Relaxed surfaces of Ba4Zn3Al (Pmm2)

Miller indices refer to the conventional cell with roughly a = 4.7 Å, b = 5.4 Å, c = 11.4 Å. A slab's termination, or an adsorbate's site, needn't be the most stable one. Unless it was free, the lattice is the bulk crystal's, which may come from another functional.

A (001) slab (1 Al, 4 Ba and 3 Zn atoms), relaxed in RPBE with the first 5 atoms held:
8
Lattice="4.7712 0 0 0 5.4294 0 0 0 25.1406" pbc="T T F"
Ba 0 2.715 6.666
Zn 2.386 0 7.814
Zn 0 0 8.917
Ba 2.386 2.715 10.106
Ba 0 0 12.543
Al 2.386 2.715 13.741
Zn 0 2.715 14.796
Ba 2.386 0 15.982

A (001) slab with N added as an adsorbate (2 Al, 8 Ba, 1 N and 6 Zn atoms), relaxed in RPBE with the first 10 atoms held:
17
Lattice="4.7712 5.4294 0 -4.7712 5.4294 0 0 0 25.1406" pbc="T T F"
Ba 0 2.715 6.666
Ba 0 8.144 6.666
Zn -2.386 5.429 7.814
Zn 2.386 5.429 7.814
Zn 0 0 8.917
Zn 0 5.429 8.917
Ba -2.386 2.715 10.106
Ba 2.386 2.715 10.106
Ba 0 0 12.543
Ba 0 5.429 12.543
Al 2.308 2.715 13.672
Al 2.332 8.144 13.746
Zn -0.141 8.144 14.802
Zn 0.241 2.715 14.998
N -1.627 2.715 15.489
Ba -2.305 5.068 16.146
Ba 2.466 5.79 16.146

A (001) slab with N added as an adsorbate (2 Al, 8 Ba, 1 N and 6 Zn atoms), relaxed in RPBE with the first 10 atoms held:
17
Lattice="4.7712 5.4294 0 -4.7712 5.4294 0 0 0 25.1406" pbc="T T F"
Ba -2.386 5.429 6.659
Ba 2.386 5.429 6.659
Zn 0 2.715 7.845
Zn 0 8.144 7.845
Al -2.386 2.715 8.899
Al 2.386 2.715 8.899
Ba 0 0 10.098
Ba 0 5.429 10.098
Ba -2.386 2.715 12.534
Ba 2.386 2.715 12.534
Zn -0.025 0.066 13.607
Zn 0.026 5.495 13.607
Zn -2.385 5.343 14.786
Zn 2.386 5.258 14.795
N -2.385 3.364 15.084
Ba -0.214 2.773 15.995
Ba 0.216 8.203 15.995

A (001) slab with N added as an adsorbate (2 Al, 8 Ba, 1 N and 6 Zn atoms), relaxed in RPBE with the first 10 atoms held:
17
Lattice="4.7712 5.4294 0 -4.7712 5.4294 0 0 0 25.1406" pbc="T T F"
Ba 0 2.715 6.666
Ba 0 8.144 6.666
Zn -2.386 5.429 7.814
Zn 2.386 5.429 7.814
Zn 0 0 8.917
Zn 0 5.429 8.917
Ba -2.386 2.715 10.106
Ba 2.386 2.715 10.106
Ba 0 0 12.543
Ba 0 5.429 12.543
Al -2.384 8.043 13.602
Al 2.384 8.043 13.602
Zn 0 8.186 14.646
Zn 0 2.92 14.731
N 0 4.868 15.207
Ba -2.212 5.339 15.972
Ba 2.212 5.339 15.972

A (001) slab (2 Al, 8 Ba and 6 Zn atoms), relaxed in RPBE with the first 10 atoms held:
16
Lattice="4.7712 5.4294 0 -4.7712 5.4294 0 0 0 25.1406" pbc="T T F"
Ba 0 2.715 6.666
Ba 0 8.144 6.666
Zn -2.386 5.429 7.814
Zn 2.386 5.429 7.814
Zn 0 0 8.917
Zn 0 5.429 8.917
Ba -2.386 2.715 10.106
Ba 2.386 2.715 10.106
Ba 0 0 12.543
Ba 0 5.429 12.543
Al -2.385 2.715 13.747
Al -2.384 8.144 13.748
Zn 0.002 2.715 14.809
Zn 0.001 8.144 14.811
Ba -2.383 5.428 15.982
Ba 2.388 5.43 15.982

A (001) slab (1 Al, 4 Ba and 3 Zn atoms), relaxed in r2SCAN with the first 4 atoms held:
8
Lattice="4.6719 0 0 0 5.4228 0 0 0 24.8326" pbc="T T F"
Zn 0 0 10.006
Ba 2.336 2.711 11.232
Ba 0 0 13.515
Al 2.336 2.711 14.768
Ba 0 2.711 7.892
Zn 2.336 0 9.102
Zn 0 2.711 15.71
Ba 2.336 0 16.936

A (001) slab (1 Al, 4 Ba and 3 Zn atoms), relaxed in r2SCAN with the first 4 atoms held:
8
Lattice="4.6719 0 0 0 5.4228 0 0 0 24.6731" pbc="T T F"
Zn 0 2.711 10.046
Ba 2.336 0 11.318
Ba 0 2.711 13.441
Zn 2.336 0 14.714
Ba 0 0 7.95
Al 2.336 2.711 9.119
Zn 0 0 15.58
Ba 2.336 2.711 16.793

A (013) slab (4 Al, 16 Ba and 12 Zn atoms), relaxed in r2SCAN with the first 8 atoms held:
32
Lattice="4.6719 0 0 0 19.726 0 0 0 28.7396" pbc="T T F"
Zn 2.336 0.633 14.02
Al 2.336 10.486 14.034
Ba 2.336 16.958 14.184
Ba 2.336 7.026 14.285
Ba 0 3.589 14.503
Ba 0 13.431 14.533
Zn 0 0.162 14.706
Zn 0 9.981 14.77
Ba 2.336 17.812 8.088
Al 2.336 1.497 8.25
Zn 0 0.713 8.51
Ba 0 4.259 8.479
Al 2.336 5.963 10.956
Ba 2.336 12.843 10.973
Zn 2.336 16.148 11.045
Ba 2.336 2.553 11.397
Ba 0 8.847 11.449
Ba 0 18.864 11.393
Zn 0 15.391 11.561
Zn 0 5.455 11.716
Zn 2.336 5.166 17.05
Al 2.336 15.01 17.243
Ba 2.336 1.815 17.34
Ba 2.336 11.532 17.312
Ba 0 8.076 17.457
Zn 0 14.174 17.709
Zn 0 4.664 17.774
Ba 0 17.566 17.796
Zn 2.336 9.645 20.081
Ba 2.336 6.141 20.289
Zn 0 8.88 20.542
Ba 0 12.293 20.576

A (011) slab (3 Al, 12 Ba and 9 Zn atoms), relaxed in r2SCAN with the first 8 atoms held:
24
Lattice="4.6719 0 0 0 12.4039 0 0 0 28.9908" pbc="T T F"
Ba 2.336 1.69 12.831
Ba 2.336 8.002 12.777
Al 2.336 4.822 14.323
Zn 2.336 11.039 14.316
Zn 0 4.019 14.713
Zn 0 10.291 14.679
Ba 0 0.966 16.197
Ba 0 7.135 16.214
Ba 2.336 5.93 8.035
Ba 2.336 11.929 7.964
Al 2.336 2.583 9.528
Zn 0 1.652 9.561
Zn 2.336 8.886 9.622
Zn 0 7.939 9.709
Ba 0 4.74 11.317
Ba 0 11.046 11.296
Ba 2.336 4.064 17.738
Ba 2.336 10.332 17.669
Zn 0 0.063 19.383
Zn 2.336 0.976 19.356
Zn 0 6.202 19.377
Al 2.336 7.158 19.412
Ba 0 3.089 20.956
Ba 0 9.282 20.959

A (012) slab (3 Al, 12 Ba and 9 Zn atoms), relaxed in r2SCAN with the first 10 atoms held:
24
Lattice="4.6719 0 0 0 15.5589 0 0 0 27.0004" pbc="T T F"
Ba 0 13.494 11.324
Ba 2.336 1.347 11.788
Al 2.336 4.789 12.224
Zn 0 4.149 12.846
Ba 0 7.578 13.294
Ba 2.336 11.105 13.647
Zn 2.336 14.471 14.156
Zn 0 13.874 14.736
Ba 0 1.715 15.212
Ba 2.336 5.128 15.676
Ba 2.336 13.132 7.869
Al 2.336 0.897 8.525
Zn 0 0.092 8.805
Ba 0 3.591 9.305
Ba 2.336 7.67 9.689
Zn 2.336 10.902 10.421
Zn 0 10.063 10.767
Al 2.336 8.579 16.263
Zn 0 7.693 16.533
Ba 0 10.996 17.292
Ba 2.336 15.002 17.67
Zn 2.336 2.897 18.113
Zn 0 2.106 18.38
Ba 0 5.419 19.047
